Relaxed structures: Ir2Ni

In Ir2Ni, every Ni atom was replaced by Ru, Rh or Pt. Each began in the structure of Ir2Ni, and the atoms and the lattice relaxed within its symmetry.

Ir2Ni (Immm), relaxed in BEEF-vdW (VASP):
{"group": "Immm", "cell": {"a": 2.731, "b": 3.734, "c": 7.941}, "sites": [["Ir", "4i", 0, 0, 0.3345], ["Ni", "2a", 0, 0, 0]]}

Ir2Ni (Immm), relaxed in LDA (GPAW):
{"group": "Immm", "cell": {"a": 2.67, "b": 3.648, "c": 7.759}, "sites": [["Ir", "4i", 0, 0, 0.3346], ["Ni", "2a", 0, 0, 0]]}

Ir2Ru (Immm), relaxed in BEEF-vdW (VASP):
{"group": "Immm", "cell": {"a": 2.728, "b": 3.859, "c": 8.196}, "sites": [["Ir", "4i", 0, 0, 0.335], ["Ru", "2a", 0, 0, 0]]}

Ir2Ru (Immm), relaxed in LDA (GPAW):
{"group": "Immm", "cell": {"a": 2.672, "b": 3.78, "c": 8.025}, "sites": [["Ir", "4i", 0, 0, 0.3349], ["Ru", "2a", 0, 0, 0]]}

Ir2Rh (Immm), relaxed in BEEF-vdW (VASP):
{"group": "Immm", "cell": {"a": 2.738, "b": 3.871, "c": 8.202}, "sites": [["Ir", "4i", 0, 0, 0.3317], ["Rh", "2a", 0, 0, 0]]}

Ir2Rh (Immm), relaxed in LDA (GPAW):
{"group": "Immm", "cell": {"a": 2.681, "b": 3.789, "c": 8.029}, "sites": [["Ir", "4i", 0, 0, 0.3319], ["Rh", "2a", 0, 0, 0]]}

Ir2Pt (Immm), relaxed in r2SCAN (VASP):
{"group": "Immm", "cell": {"a": 2.757, "b": 3.867, "c": 8.227}, "sites": [["Ir", "4i", 0, 0, 0.3304], ["Pt", "2a", 0, 0, 0]]}

Ir2Pt (Immm), relaxed in PBEsol (VASP):
{"group": "Immm", "cell": {"a": 2.74, "b": 3.848, "c": 8.183}, "sites": [["Ir", "4i", 0, 0, 0.3307], ["Pt", "2a", 0, 0, 0]]}

Ir2Pt (Immm), relaxed in BEEF-vdW (VASP):
{"group": "Immm", "cell": {"a": 2.783, "b": 3.903, "c": 8.308}, "sites": [["Ir", "4i", 0, 0, 0.3302], ["Pt", "2a", 0, 0, 0]]}

Ir2Pt (Immm), relaxed in LDA (GPAW):
{"group": "Immm", "cell": {"a": 2.719, "b": 3.82, "c": 8.124}, "sites": [["Ir", "4i", 0, 0, 0.3304], ["Pt", "2a", 0, 0, 0]]}

Ir2Rh (Immm), held on the lattice of Ir2Ni, relaxed in r2SCAN (VASP):
{"group": "Immm", "cell": {"a": 2.708, "b": 3.695, "c": 7.861}, "sites": [["Ir", "4i", 0, 0, 0.3327], ["Rh", "2a", 0, 0, 0]]}

Ir2Rh (Immm), held on the lattice of Ir2Ni, relaxed in PBEsol (VASP):
{"group": "Immm", "cell": {"a": 2.692, "b": 3.681, "c": 7.825}, "sites": [["Ir", "4i", 0, 0, 0.3327], ["Rh", "2a", 0, 0, 0]]}

Ir2Rh (Immm), held on the lattice of Ir2Ni, relaxed in BEEF-vdW (VASP):
{"group": "Immm", "cell": {"a": 2.731, "b": 3.734, "c": 7.941}, "sites": [["Ir", "4i", 0, 0, 0.3325], ["Rh", "2a", 0, 0, 0]]}

Ir2Rh (Immm), held on the lattice of Ir2Ni, relaxed in LDA (GPAW):
{"group": "Immm", "cell": {"a": 2.67, "b": 3.648, "c": 7.759}, "sites": [["Ir", "4i", 0, 0, 0.3326], ["Rh", "2a", 0, 0, 0]]}
